Relaxed surfaces of LiTbCl4 (I41/a)

Miller indices refer to the conventional cell with roughly a = 6.4 Å, c = 13.1 Å. A slab's termination, or an adsorbate's site, needn't be the most stable one. Unless it was free, the lattice is the bulk crystal's, which may come from another functional.

A (001) slab with CO added as an adsorbate (1 C, 16 Cl, 4 Li, 1 O and 4 Tb atoms), relaxed in r2SCAN+rVV10 with the first 16 atoms held:
26
Lattice="6.3936 0 0 0 6.3936 0 0 0 27.2462" pbc="T T F"
Cl 4.899 3.5 6.234
Cl 1.495 6.09 6.234
Li 0 1.598 7.025
Tb 3.197 4.795 7.649
Cl 4.653 0.52 8.407
Cl 1.74 2.677 8.407
Cl 4.6 3.677 9.765
Cl 1.793 5.913 9.765
Tb 3.197 1.598 10.715
Li 0 4.795 10.783
Cl 5.292 0.228 11.748
Cl 1.101 2.969 11.748
Cl 2.095 0.228 12.999
Cl 4.298 2.969 12.999
Tb 0 1.598 14.031
Li 3.197 4.795 13.963
Cl 1.421 3.665 15.021
Cl 5.027 5.88 14.978
Cl 1.472 0.485 16.258
Cl 4.964 2.656 16.349
Tb 0.03 4.806 17.152
Li 3.198 1.565 17.568
Cl 4.385 5.895 18.387
Cl 1.561 3.174 18.516
C 0.911 6.019 19.328
O 1.225 0.064 20.313

A (001) slab with CO added as an adsorbate (1 C, 16 Cl, 4 Li, 1 O and 4 Tb atoms), relaxed in r2SCAN+rVV10 with the first 16 atoms held:
26
Lattice="6.3936 0 0 0 6.3936 0 0 0 27.2462" pbc="T T F"
Cl 4.899 3.5 6.234
Cl 1.495 6.09 6.234
Li 0 1.598 7.025
Tb 3.197 4.795 7.649
Cl 4.653 0.52 8.407
Cl 1.74 2.677 8.407
Cl 4.6 3.677 9.765
Cl 1.793 5.913 9.765
Tb 3.197 1.598 10.715
Li 0 4.795 10.783
Cl 5.292 0.228 11.748
Cl 1.101 2.969 11.748
Cl 2.095 0.228 12.999
Cl 4.298 2.969 12.999
Tb 0 1.598 14.031
Li 3.197 4.795 13.963
Cl 5.047 5.849 14.938
Cl 1.515 3.624 15.116
Cl 1.464 0.48 16.235
Cl 4.994 2.604 16.302
Li 2.732 2.348 17.031
Tb 6.328 4.86 17.195
Cl 4.231 5.532 18.405
Cl 1.312 3.205 18.644
C 0.782 6.138 19.334
O 1.075 0.161 20.334

A (001) slab with CO added as an adsorbate (1 C, 16 Cl, 4 Li, 1 O and 4 Tb atoms), relaxed in r2SCAN+rVV10 with the first 16 atoms held:
26
Lattice="6.3936 0 0 0 6.3936 0 0 0 27.2462" pbc="T T F"
Cl 4.899 3.5 6.234
Cl 1.495 6.09 6.234
Li 0 1.598 7.025
Tb 3.197 4.795 7.649
Cl 4.653 0.52 8.407
Cl 1.74 2.677 8.407
Cl 4.6 3.677 9.765
Cl 1.793 5.913 9.765
Tb 3.197 1.598 10.715
Li 0 4.795 10.783
Cl 5.292 0.228 11.748
Cl 1.101 2.969 11.748
Cl 2.095 0.228 12.999
Cl 4.298 2.969 12.999
Tb 0 1.598 14.031
Li 3.197 4.795 13.963
Cl 1.441 3.65 15.004
Cl 4.994 5.904 14.957
Cl 4.936 2.652 16.303
Cl 1.458 0.519 16.376
Tb 6.386 4.79 17.054
Li 3.281 1.669 17.901
Cl 4.588 5.887 18.509
Cl 1.486 3.447 18.626
C 4.337 2.471 19.781
O 4.8 2.8 20.75

A (001) slab (16 Cl, 4 Li and 4 Tb atoms), relaxed in r2SCAN+rVV10 with the first 16 atoms held:
24
Lattice="6.3936 0 0 0 6.3936 0 0 0 27.2462" pbc="T T F"
Cl 4.899 3.5 6.234
Cl 1.495 6.09 6.234
Li 0 1.598 7.025
Tb 3.197 4.795 7.649
Cl 4.653 0.52 8.407
Cl 1.74 2.677 8.407
Cl 4.6 3.677 9.765
Cl 1.793 5.913 9.765
Tb 3.197 1.598 10.715
Li 0 4.795 10.783
Cl 5.292 0.228 11.748
Cl 1.101 2.969 11.748
Cl 2.095 0.228 12.999
Cl 4.298 2.969 12.999
Tb 0 1.598 14.031
Li 3.197 4.795 13.963
Cl 1.415 3.667 14.993
Cl 4.993 5.91 14.979
Cl 1.463 0.513 16.338
Cl 4.931 2.677 16.341
Tb 6.392 4.794 17.097
Li 3.187 1.606 17.72
Cl 1.685 3.498 18.525
Cl 4.686 6.087 18.506
